Relaxed structures: amorphous SiO2/HfO2 with an oxide layer of 75% Nd and 25% Ta

Each slab has the added oxide between SiO2 below and HfO2 above. Learned potentials melted, quenched and relaxed it. DFT then relaxed only its middle, for up to 12 steps.

A slab (Hf24Nd6O110Si24Ta2), relaxed in r2SCAN:
166
Lattice="10.5 0 0 0 10.5 0 0 0 30" pbc="T T F"
O 1.272 0.677 5.54
O 3.287 2.171 5.507
O 3.533 9.895 5.451
O 3.229 7.18 5.8
O 9.991 2.781 5.894
O 2.45 4.68 6.018
Si 2.821 0.724 6.054
O 9.232 0.253 6.243
O 5.011 3.895 6.195
Si 0.002 1.269 6.301
O 7.404 2.807 6.35
Si 3.462 3.5 6.414
Si 3.416 8.642 6.481
Si 2.376 6.126 6.712
Si 8.826 3.444 6.822
O 8.62 5.064 6.921
O 0.836 6.633 6.874
Si 6.089 3.212 7.198
O 1.993 8.897 7.277
O 4.726 8.61 7.415
O 7.237 9.408 7.369
Si 8.752 9.887 7.543
O 6.768 6.92 7.614
O 3.221 0.674 7.66
O 9.786 8.64 7.715
Si 0.744 7.982 7.804
O 0.48 1.343 7.861
O 5.498 1.942 8.02
O 3.233 3.182 8.013
Si 7.53 5.58 8.036
Si 6.188 8.374 8.032
O 6.457 4.384 8.249
O 3.021 6.167 8.227
O 9.069 2.975 8.364
Si 3.953 1.817 8.562
O 8.807 0.345 8.862
Si 9.789 1.639 8.921
O 8.376 5.945 9.346
O 0.846 7.828 9.433
O 6.117 8.446 9.645
Si 3.202 5.71 9.784
O 3.779 1.732 10.119
O 4.341 4.633 10.27
O 10.313 1.829 10.418
O 3.77 7.161 10.435
O 1.831 5.222 10.481
Nd 9.251 7.521 10.535
Si 5.334 7.551 10.747
O 6.178 6.191 11.028
Si 5.522 4.724 11.417
O 6.548 3.472 11.478
Si 9.658 0.994 11.641
Si 3.738 1.178 11.649
O 10.006 9.909 11.616
O 3.17 10.205 11.585
O 8.043 1.25 11.744
Nd 1.914 8.519 11.949
Si 1.296 5.358 12.038
O 0.202 6.552 12.019
O 5.265 8.457 12.066
O 5.282 1.293 12.162
Si 6.706 2.068 12.36
O 7.873 8.161 12.439
O 2.671 2.087 12.519
O 0.794 3.957 12.677
O 4.976 4.909 12.934
O 2.577 5.886 12.87
O 10.394 1.61 13.004
Si 6.461 8.393 13.161
Si 1.313 2.517 13.293
O 7.05 2.194 13.918
Nd 9.248 9.521 13.915
Ta 4.122 6.259 14.037
O 3.323 7.997 13.972
O 1.051 9.429 14.001
O 6.636 9.726 14.052
O 5.939 7.176 14.156
O 1.397 2.511 14.892
O 8.882 7.525 15.021
O 1.07 6.678 15.128
Nd 9.071 2.743 15.17
O 8.55 0.539 15.377
O 4.783 1.213 15.409
Hf 1.987 8.476 15.411
Ta 6.46 0.511 15.579
O 7.285 4.418 15.778
O 4.101 5.83 15.788
Si 10.172 6.983 15.856
Nd 7.045 6.647 16.192
O 3.325 9.277 16.543
O 9.594 5.69 16.609
Nd 3.053 2.005 16.695
O 0.104 8.346 16.747
O 7.018 2.01 16.765
O 6.118 9.63 16.814
Si 6.682 3.559 17.008
O 9.65 3.062 17.307
O 5.154 3.894 17.351
O 1.34 0.988 17.955
O 5.622 7.051 18.057
Hf 4.536 9.007 18.089
O 2.793 3.871 18.236
O 7.524 4.107 18.336
O 3.069 7.188 18.288
O 8.232 7.198 18.277
O 3.904 0.391 18.419
Hf 4.167 5.419 18.372
O 8.928 0.09 18.546
Hf 9.449 5.112 18.528
Hf 9.788 8.64 18.692
Hf 10.137 1.827 18.752
O 0.224 6.737 19.107
O 0.227 3.924 19.347
O 6.19 9.122 19.576
O 0.977 9.183 19.594
Hf 2.4 0.341 19.725
O 6.255 1.864 19.755
O 5.67 5.324 19.842
Hf 6.907 7.179 19.789
Hf 7.406 0.255 19.94
Hf 1.987 7.375 19.93
Hf 2.046 3.532 20.066
Hf 6.841 3.668 20.229
O 3.414 8.941 20.232
O 1.005 1.765 20.282
O 8.685 2.029 20.331
O 8.324 5.432 20.323
O 2.996 5.48 20.284
O 3.44 2.06 20.381
O 8.581 8.798 20.361
O 5.162 0.205 21.937
O 5.163 3.702 21.938
O 5.164 7.204 21.934
O 10.414 0.195 21.951
O 10.415 3.697 21.954
O 10.415 7.199 21.954
O 2.635 0.199 22.133
O 7.887 0.208 22.144
O 2.638 3.702 22.136
O 7.889 3.705 22.142
O 2.635 7.202 22.131
O 7.891 7.207 22.143
Hf 3.754 1.951 22.419
Hf 9.005 1.955 22.438
Hf 3.753 5.454 22.418
Hf 9.006 5.455 22.438
Hf 3.753 8.952 22.416
Hf 9.005 8.957 22.437
Hf 1.173 0.198 23.531
Hf 6.414 0.207 23.526
Hf 1.175 3.699 23.533
Hf 6.415 3.706 23.525
Hf 1.173 7.2 23.533
Hf 6.415 7.207 23.523
O 10.383 1.949 23.907
O 5.124 1.958 23.894
O 10.378 5.447 23.911
O 5.123 5.459 23.892
O 5.123 8.956 23.89
O 10.378 8.955 23.91
O 2.325 1.948 23.95
O 7.566 1.958 23.96
O 2.321 5.453 23.95
O 7.563 5.457 23.955
O 2.322 8.947 23.951
O 7.563 8.958 23.956

A slab (Hf24Nd6O110Si24Ta2), relaxed in r2SCAN:
166
Lattice="10.5 0 0 0 10.5 0 0 0 29" pbc="T T F"
O 6.418 1.572 5.03
O 4.098 6.416 5.031
O 6.151 4.342 5.056
O 1.29 6.825 5.075
O 8.534 3.008 5.203
O 9.166 7.465 5.176
O 7.341 9.453 5.337
O 0.769 2.7 5.602
Si 6.956 3.012 5.599
O 6.619 6.899 5.607
O 4.811 10.078 5.595
O 10.021 4.987 5.665
Si 5.498 5.743 5.663
Si 6.309 0.128 5.79
Si 10.364 6.546 5.806
Si 2.75 7.057 5.77
Si 7.791 7.989 5.89
Si 9.867 3.431 6.011
O 2.774 8.665 6.001
O 2.642 0.963 6.06
Si 3.431 10.082 6.424
Si 2.055 2.389 6.558
O 3.116 3.634 6.579
O 6.863 2.955 7.233
O 5.06 5.32 7.17
O 2.64 6.227 7.164
O 6.517 0.387 7.375
O 10.346 6.828 7.417
Si 3.524 4.917 7.523
O 8.091 8.083 7.498
O 9.66 3.035 7.585
O 3.594 10.123 8.03
O 1.585 2.335 8.117
Si 6.589 1.735 8.26
Si 9.029 7.041 8.337
O 8.13 5.674 8.511
Si 0.25 2.898 8.805
O 5.227 2.105 9.004
O 1.506 8.703 8.993
O 3.386 4.743 9.103
O 7.696 1.277 9.346
Si 2.991 9.339 9.299
O 0.398 4.332 9.569
O 9.516 7.747 9.697
O 4.007 8.152 9.76
O 10.177 1.863 9.91
Si 7.786 5.058 9.965
Si 0.556 8.028 10.125
O 8.173 3.566 10.168
Si 8.636 2.004 10.408
O 3.173 2.632 10.509
O 1.164 6.612 10.543
Si 4.708 2.171 10.551
O 2.76 10.29 10.601
Si 3.537 4.318 10.68
Si 0.843 5.088 10.949
O 5.124 3.754 11.106
O 7.238 5.866 11.136
O 4.125 5.945 11.289
Si 4.218 7.559 11.258
O 5.335 1.046 11.446
O 0.634 9.008 11.439
O 2.168 4.518 11.61
O 5.697 7.861 11.838
O 8.557 1.595 11.938
O 10.121 5.043 12.03
Si 2.156 9.594 11.953
O 3.127 8.306 12.244
O 8.094 9.249 12.354
Si 6.781 8.526 12.885
Nd 5.77 5.273 12.954
Nd 9.841 0.003 13.095
O 1.754 10.432 13.221
Nd 6.477 1.446 13.332
O 7.675 3.917 13.522
Ta 9.359 4.581 13.734
O 7.227 7.199 13.807
O 5.901 9.592 13.76
O 5.041 3.076 14.08
O 4.454 6.649 14.455
O 10.406 3.408 14.591
O 8.238 0.92 14.659
O 9.329 5.868 15.132
O 8.982 9.062 15.304
Nd 4.424 9.13 15.403
O 10.435 0.559 15.717
O 2.899 4.05 15.744
Hf 8.071 7.406 15.662
Si 8.879 0.127 15.875
Hf 4.398 2.633 15.887
O 5.489 0.806 15.972
Hf 3.895 5.725 16.015
O 2.045 6.582 16.289
O 6.204 7.87 16.269
O 5.539 4.408 16.485
O 2.767 1.585 16.643
O 2.226 9.205 16.641
Nd 0.743 4.332 16.661
Hf 1.25 0.503 17.194
O 8.161 0.242 17.317
Ta 1.212 7.765 17.557
O 10.484 6.285 17.798
O 4.492 6.506 17.787
O 8.227 7.554 17.78
O 0 9.257 17.83
O 4.776 9.431 17.806
O 4.968 2.447 17.916
Hf 6.091 0.643 18.02
O 0.36 2.356 17.974
O 8.429 4.221 17.977
Hf 6.348 4.034 18.317
Hf 6.177 7.742 18.299
O 2.337 4.641 18.594
O 7.225 2.209 18.907
O 2.107 0.298 19.093
O 6.878 5.913 19.097
O 2.263 7.709 19.111
O 6.963 9.472 19.125
Nd 3.04 2.479 19.215
Hf 9.226 2.591 19.206
Hf 8.946 5.972 19.195
Hf 8.962 9.451 19.23
Hf 3.516 5.943 19.439
Hf 3.563 9.511 19.437
O 4.76 0.631 19.806
O 9.744 0.701 19.846
O 4.8 4.339 19.808
O 9.994 4.307 19.937
O 9.773 7.737 19.935
O 4.76 7.76 19.933
O 3.515 2.498 21.525
O 8.765 2.498 21.528
O 3.515 6 21.525
O 8.765 5.998 21.527
O 3.516 9.498 21.525
O 8.766 9.496 21.527
O 0.793 2.495 21.727
O 6.045 2.497 21.723
O 0.793 5.994 21.726
O 6.045 5.996 21.722
O 0.794 9.495 21.724
O 6.044 9.497 21.722
Hf 4.933 0.748 22.009
Hf 10.183 0.743 22.012
Hf 4.932 4.247 22.008
Hf 10.181 4.244 22.013
Hf 4.931 7.747 22.008
Hf 10.181 7.744 22.013
Hf 2.269 2.494 23.112
Hf 7.518 2.495 23.113
Hf 2.269 5.994 23.112
Hf 7.518 5.996 23.113
Hf 2.27 9.493 23.111
Hf 7.517 9.496 23.112
O 1.124 0.743 23.538
O 3.566 0.746 23.482
O 6.373 0.747 23.534
O 8.815 0.745 23.485
O 1.123 4.244 23.54
O 3.564 4.246 23.48
O 6.373 4.248 23.536
O 8.814 4.247 23.486
O 1.125 7.744 23.537
O 3.565 7.747 23.483
O 6.373 7.747 23.534
O 8.815 7.747 23.487

A slab (Hf24Nd6O110Si24Ta2), relaxed in r2SCAN:
166
Lattice="10.5 0 0 0 10.5 0 0 0 30" pbc="T T F"
O 2.559 4.74 5.486
O 4.433 6.752 5.5
O 5.259 4.156 5.556
O 10.474 4.151 5.823
Si 4.066 5.213 5.934
O 2.59 8.597 5.933
O 5.955 1.586 6.041
O 5.133 9.379 5.996
O 7.864 3.404 6.234
O 10.284 9.016 6.211
Si 4.122 8.143 6.339
Si 6.244 3.152 6.42
Si 1.242 4.993 6.438
O 0.971 6.608 6.469
O 7.634 10.082 6.497
Si 1.165 8.214 6.64
Si 6.064 0.06 6.654
Si 9.262 3.897 6.898
Si 8.955 9.348 7.136
O 3.843 5.244 7.533
O 9.126 5.378 7.54
O 8.441 7.936 7.71
O 4.256 7.725 7.937
O 5.896 3.523 7.966
O 1.379 4.453 7.989
O 9.848 2.943 8.113
O 5.434 0.229 8.154
O 1.408 8.662 8.174
O 6.817 6.023 8.314
Si 8.358 6.497 8.39
O 9.446 10.3 8.351
Si 3.867 6.323 8.727
Si 6.134 4.733 9.027
Si 0.545 3.571 9.087
O 7.577 0.794 9.562
O 2.626 6.745 9.628
Si 6.019 0.475 9.697
O 4.821 5.461 9.737
Si 1.851 8.212 9.656
O 1.526 2.586 9.865
O 8.798 6.534 9.941
Si 8.935 10.469 9.88
O 6.934 4.127 10.242
O 10.067 4.227 10.248
O 8.44 9.022 10.399
O 2.602 9.438 10.408
O 5.578 1.804 10.578
O 0.677 7.759 10.643
O 5.726 9.641 10.576
O 9.858 0.544 11.013
Si 8.493 7.608 11.121
Si 6.497 2.962 11.326
Si 1.616 2.555 11.505
Si 9.354 3.623 11.59
O 6.97 7.397 11.643
O 8.077 2.563 11.673
Si 5.737 8.483 11.722
O 4.397 7.657 11.777
O 1.804 1.019 11.916
Si 2.404 10.042 11.906
O 2.652 3.599 12.028
Nd 3.886 5.463 12.068
O 0.141 2.828 12.229
Si 0.649 7.685 12.279
O 9.518 7.605 12.4
O 5.635 3.702 12.459
O 8.925 4.786 12.639
O 1.239 9.192 12.732
O 3.754 10.209 12.721
O 1.577 6.603 13.017
O 6.04 9.166 13.228
Nd 9.905 0.741 13.326
Si 4.953 10.288 13.819
O 5.56 1.228 13.988
O 4.373 5.692 14.24
O 8.878 2.557 14.426
Ta 8.855 4.409 14.516
O 1.259 1.488 14.665
Nd 5.125 3.31 14.785
O 9.34 6.372 14.918
O 9.527 9.404 14.886
O 7.12 4.629 15.147
O 4.364 9.546 15.146
O 2.768 3.731 15.175
O 0.304 4.206 15.157
Nd 5.602 7.387 15.163
Nd 2.18 5.99 15.274
Si 1.355 2.961 15.393
Ta 9.384 7.925 15.943
Nd 2.554 0.086 16.202
O 4.058 1.705 16.52
O 3.876 7.12 16.515
O 0.703 7.507 16.477
O 7.538 7.598 16.474
O 1.212 2.503 16.939
O 9.383 8.561 18.034
O 5.979 3.217 18.245
O 2.366 8.683 18.217
O 2.239 5.994 18.31
O 5.842 5.995 18.319
O 5.76 8.491 18.309
O 6.003 0.697 18.412
O 9.284 0.761 18.353
O 2.359 0.869 18.45
O 9.23 3.267 18.359
O 9.342 6.094 18.357
Hf 4.35 1.899 18.45
Hf 4.064 7.332 18.507
Hf 7.506 7.309 18.546
Hf 0.391 2.018 18.641
Hf 0.617 7.354 18.569
Hf 7.605 2.073 18.816
O 3.851 3.567 19.538
O 0.735 3.572 19.848
Hf 5.808 4.658 19.78
Hf 9.309 4.722 19.824
Hf 9.339 9.876 19.837
Hf 2.327 4.82 19.924
Hf 5.817 9.823 19.884
Hf 2.364 9.922 19.887
O 7.637 8.743 20.003
O 0.57 8.774 20.032
O 4.044 8.751 20.111
O 7.549 3.526 20.208
O 0.545 0.784 20.327
O 4.159 0.783 20.287
O 4.087 6.027 20.292
O 7.561 6.02 20.262
O 0.562 6.075 20.323
O 7.641 0.77 20.378
O 2.337 4.886 21.986
O 5.838 4.886 21.986
O 9.339 4.886 21.985
O 2.338 10.135 21.988
O 5.837 10.135 21.988
O 9.34 10.135 21.988
O 2.338 2.16 22.18
O 5.838 2.161 22.182
O 9.335 2.161 22.18
O 2.337 7.412 22.178
O 5.838 7.412 22.181
O 9.337 7.412 22.18
Hf 0.586 1.046 22.47
Hf 4.087 1.046 22.471
Hf 7.587 1.046 22.471
Hf 0.587 6.296 22.468
Hf 4.087 6.297 22.468
Hf 7.587 6.297 22.469
Hf 2.338 3.632 23.569
Hf 5.838 3.632 23.57
Hf 9.337 3.633 23.569
Hf 2.338 8.882 23.57
Hf 5.838 8.882 23.571
Hf 9.339 8.882 23.571
O 0.586 4.926 23.943
O 4.087 4.926 23.943
O 7.589 4.926 23.942
O 0.588 10.176 23.945
O 4.087 10.176 23.946
O 7.587 10.175 23.945
O 0.587 2.485 23.992
O 4.088 2.485 23.995
O 7.587 2.484 23.998
O 0.588 7.734 23.994
O 4.087 7.734 23.995
O 7.588 7.734 23.997

A slab (Hf24Nd6O110Si24Ta2), relaxed in r2SCAN:
166
Lattice="10.5 0 0 0 10.5 0 0 0 29" pbc="T T F"
O 8.712 0.802 5.132
O 0.924 1.578 5.246
O 3.571 0.845 5.299
O 3.072 6.178 5.287
O 9.361 3.34 5.374
O 2.744 3.464 5.387
O 6.132 10.405 5.53
O 8.337 8.736 5.573
Si 9.87 1.815 5.711
O 0.664 5.128 5.695
Si 2.43 1.911 5.815
O 8.807 6.131 5.783
O 4.128 8.732 5.757
Si 2.249 4.91 5.936
Si 7.721 10.218 5.875
Si 9.651 4.77 6.117
Si 4.583 10.281 6.056
Si 3.612 7.319 6.343
Si 8.448 7.494 6.613
O 4.711 6.505 7.222
O 9.931 1.533 7.315
O 7.008 7.413 7.307
O 2.51 1.845 7.443
O 2.352 7.602 7.353
O 7.852 10.403 7.488
O 2.392 4.998 7.561
O 4.439 0.126 7.659
O 9.295 4.494 7.69
O 9.434 7.773 7.891
O 7.606 2.42 7.984
O 6.715 4.896 8.072
Si 6.062 6.389 8.082
Si 8.604 1.15 8.168
Si 7.96 3.932 8.442
Si 2.115 6.365 8.392
Si 3.667 1.329 8.461
O 4.771 2.489 8.837
O 0.745 6.635 9.184
Si 10.268 7.938 9.243
O 0.612 9.351 9.373
O 2.96 0.413 9.568
O 3.142 6.315 9.63
O 5.77 6.802 9.621
O 8.963 0.74 9.671
O 8.178 3.923 10.09
O 2.721 3.119 10.244
Si 4.334 3.144 10.328
Si 1.728 10.167 10.281
O 0.208 3.42 10.378
Si 4.481 6.294 10.474
O 9.24 7.719 10.471
O 4.871 4.666 10.752
O 1.119 0.972 11.098
Si 1.444 2.642 11.13
Si 8.549 0.64 11.235
Si 9.324 3.5 11.191
O 2.347 9.025 11.219
O 6.964 0.807 11.337
O 4.769 2.146 11.488
O 4.293 7.184 11.782
O 9.149 2.022 11.897
O 9.15 9.816 11.965
Si 9.245 8.137 12.059
Si 5.951 1.524 12.422
O 9.208 4.584 12.417
Ta 2.231 7.587 12.526
O 0.292 7.779 12.557
O 1.452 3.005 12.653
Nd 6.548 5.231 12.868
O 8.031 7.431 12.876
O 6.614 2.846 13.15
O 2.554 5.834 13.202
O 5.515 0.37 13.414
Nd 0.619 1.252 13.838
O 2.783 8.529 13.932
Si 9.493 4.546 14.082
Nd 5.433 8.731 14.095
O 4.992 6.175 14.212
O 8.787 0.45 14.528
Si 3.501 5.494 14.547
O 9.824 3.077 14.592
O 3.835 3.914 14.715
O 7.942 4.905 14.652
O 2.662 1.094 14.777
O 10.264 5.728 14.824
Nd 7.604 2.299 15.311
O 10.02 8.356 15.646
Hf 3.677 2.296 15.831
O 2.654 6.021 15.812
Hf 8.658 6.761 15.794
O 7.359 8.48 15.778
O 0.324 0.604 16.062
O 5.528 1.551 16.052
O 4.534 8.565 16.077
Ta 9.209 10.029 16.118
Nd 2.131 8.408 16.339
O 7.023 6.218 16.932
O 7.785 0.432 17.084
O 2.31 2.655 17.329
Nd 1.008 4.96 17.378
Hf 5.997 8.14 17.395
O 9.603 6.351 17.484
O 7.378 3.192 17.625
O 4.796 3.187 17.837
O 2.398 10.126 17.841
O 10.19 2.932 17.851
O 4.856 6.538 18.002
O 10.029 9.988 17.986
Hf 0.853 1.188 18.117
Hf 6.123 1.428 18.087
Hf 6.075 4.841 18.173
O 1.972 7.117 18.204
O 5.36 10.033 18.173
O 7.553 8.334 18.834
O 2.29 4.721 19.235
Hf 3.362 3.07 19.341
Hf 8.807 3.134 19.283
Hf 3.4 6.493 19.393
Hf 8.872 6.637 19.378
Hf 8.661 10.043 19.42
Hf 3.661 10.212 19.361
O 7.552 1.346 19.518
O 7.517 5.011 19.472
O 2.245 1.391 19.623
O 10.039 1.304 19.825
O 4.799 1.428 19.778
O 9.996 4.895 19.803
O 4.767 4.788 19.856
O 4.267 8.338 19.871
O 9.862 8.325 19.954
O 3.531 3.089 21.497
O 8.786 3.107 21.497
O 3.537 6.578 21.503
O 8.789 6.607 21.495
O 3.53 10.102 21.506
O 8.783 10.096 21.505
O 0.808 3.1 21.699
O 6.06 3.098 21.685
O 0.816 6.601 21.695
O 6.062 6.595 21.686
O 0.809 10.098 21.711
O 6.055 10.099 21.701
Hf 4.939 1.35 21.987
Hf 10.197 1.35 21.989
Hf 4.94 4.845 21.981
Hf 10.196 4.853 21.982
Hf 4.947 8.344 21.984
Hf 10.196 8.348 21.994
Hf 2.28 3.096 23.086
Hf 7.524 3.102 23.077
Hf 2.279 6.592 23.088
Hf 7.53 6.598 23.077
Hf 2.281 10.096 23.095
Hf 7.527 10.1 23.085
O 8.816 4.857 23.448
O 3.57 1.349 23.463
O 1.129 1.351 23.519
O 6.377 1.355 23.51
O 8.816 1.357 23.451
O 3.57 4.836 23.457
O 6.375 4.849 23.506
O 1.127 4.851 23.515
O 1.131 8.342 23.525
O 3.571 8.34 23.451
O 6.38 8.346 23.509
O 8.819 8.349 23.461

A slab (Hf24Nd6O110Si24Ta2), relaxed in r2SCAN:
166
Lattice="10.5 0 0 0 10.5 0 0 0 30" pbc="T T F"
O 4.519 5.859 5.411
O 4.384 8.617 5.513
O 6.736 7.377 5.55
O 4.951 3.143 5.746
O 5.227 0.574 5.948
O 8.844 5.83 5.888
Si 5.155 7.275 5.934
O 8.979 3.137 6.087
O 2.621 10.382 6.2
O 0.638 4.596 6.345
Si 4.517 4.554 6.402
Si 4.161 9.939 6.419
Si 8.043 7.101 6.485
O 9.036 8.365 6.547
O 8.569 0.456 6.594
Si 9.541 4.578 6.604
O 1.422 2.11 6.655
Si 5.426 1.963 6.763
Si 8.461 1.982 7.109
O 3.075 4.313 7.096
Si 1.598 0.597 7.236
Si 1.624 3.633 7.209
O 6.899 2.22 7.328
Si 9.264 9.726 7.383
O 0.322 10.137 7.428
O 5.689 4.797 7.509
O 5.017 7.252 7.561
O 7.51 6.721 7.983
O 4.508 1.939 8.117
O 4.37 9.854 8.059
O 9.303 4.631 8.238
Si 6.006 6.187 8.281
O 9.339 2.092 8.491
O 2.257 0.732 8.714
O 1.1 3.578 8.762
Si 3.866 0.668 8.9
O 8.564 9.489 8.851
Si 10.008 3.449 9.123
O 6.158 6.294 9.913
O 4.234 0.533 10.435
Si 8.396 9.758 10.433
O 8.954 6.817 10.562
O 9.563 3.228 10.684
Si 7.317 7.043 10.807
O 8.168 0.816 10.863
O 7.205 8.692 10.854
O 9.793 9.268 11.13
O 1.062 7.301 11.39
Si 10.006 7.693 11.469
Si 8.777 2.13 11.649
O 2.404 2.27 11.559
Si 3.746 1.437 11.692
O 5.012 2.44 11.924
O 7.136 6.383 12.296
O 7.543 2.974 12.405
O 3.603 6.708 12.658
Si 2.032 6.936 12.708
O 9.667 1.714 12.917
O 3.544 0.491 12.999
O 9.412 7.579 13.039
Si 6.04 2.796 13.069
O 1.258 5.555 13.185
Nd 1.407 1.948 13.541
Si 8.171 6.575 13.563
O 1.8 8.203 13.72
O 9.112 5.268 13.942
O 5.645 4.046 14.015
O 6.247 1.62 14.226
O 5.355 9.03 14.22
Si 0.25 5.181 14.382
Nd 5.014 6.455 14.455
Hf 3.29 9.629 14.476
O 0.237 3.608 14.634
O 8.132 9.863 14.59
O 1.527 0.009 14.764
O 7.279 6.962 14.782
Nd 8.503 2.995 14.851
Nd 10.317 9.046 14.915
Ta 6.45 10.244 15.172
O 0.587 6.137 15.622
O 4.412 0.394 15.826
O 2.466 2.287 15.802
Nd 4.771 2.799 16.026
O 3.572 5.442 16.011
O 3.397 8.186 16.023
O 10.226 1.329 16.186
O 7.635 1.401 16.385
O 7.088 4.141 16.516
Si 1.255 1.903 16.817
Hf 2.175 6.693 16.767
O 0.609 8.392 16.851
O 6.405 9.588 16.943
Si 8.957 1.123 17.253
O 0.678 3.337 17.28
O 7.332 6.973 17.531
O 9.08 10.123 17.849
O 1.658 0.72 17.942
Nd 3.987 9.634 17.855
Ta 7.219 5.257 18.024
O 5.044 2.602 18.403
O 9.129 2.166 18.503
O 5.318 5.399 18.547
O 2.136 5.473 18.515
O 9.105 5.071 18.613
O 2.242 8.099 18.628
Hf 7.385 8.861 18.625
Hf 0.347 9.084 18.72
O 9.223 7.92 18.902
O 5.468 8.264 18.898
Hf 0.286 3.993 19.086
Hf 3.781 4.165 19.196
O 2.131 2.976 19.29
O 7.163 0.221 19.716
O 3.789 0.429 19.883
O 0.223 0.194 20.103
O 7.232 5.569 20.105
Hf 1.981 1.271 20.206
Hf 5.555 1.608 20.171
Hf 8.884 1.322 20.326
Hf 9.061 6.508 20.3
Hf 2.137 6.82 20.273
Hf 5.465 6.811 20.27
O 0.381 5.533 20.448
O 3.789 5.53 20.601
O 7.31 2.6 20.733
O 0.055 2.715 20.691
O 7.342 8.012 20.669
O 0.483 8.082 20.653
O 4.107 2.916 20.796
O 3.774 8.005 20.808
O 2.074 1.603 22.381
O 5.566 1.601 22.383
O 9.061 1.601 22.383
O 2.07 6.859 22.357
O 5.563 6.855 22.361
O 9.062 6.856 22.357
O 2.07 4.13 22.566
O 5.566 4.128 22.577
O 9.066 4.127 22.572
O 2.073 9.386 22.555
O 5.575 9.384 22.558
O 9.07 9.385 22.555
Hf 0.321 8.27 22.835
Hf 3.822 8.267 22.836
Hf 7.321 8.266 22.839
Hf 0.319 3.015 22.864
Hf 3.817 3.012 22.869
Hf 7.315 3.014 22.87
Hf 2.07 5.608 23.945
Hf 9.068 5.608 23.948
Hf 2.073 0.346 23.959
Hf 5.573 0.346 23.962
Hf 9.071 0.345 23.96
Hf 5.566 5.608 23.953
O 0.32 1.641 24.334
O 3.82 1.64 24.343
O 7.315 1.642 24.344
O 0.317 6.9 24.307
O 3.815 6.899 24.314
O 7.315 6.9 24.315
O 0.32 4.46 24.381
O 3.814 4.457 24.389
O 7.318 4.46 24.387
O 0.322 9.697 24.373
O 3.824 9.696 24.373
O 7.325 9.697 24.378
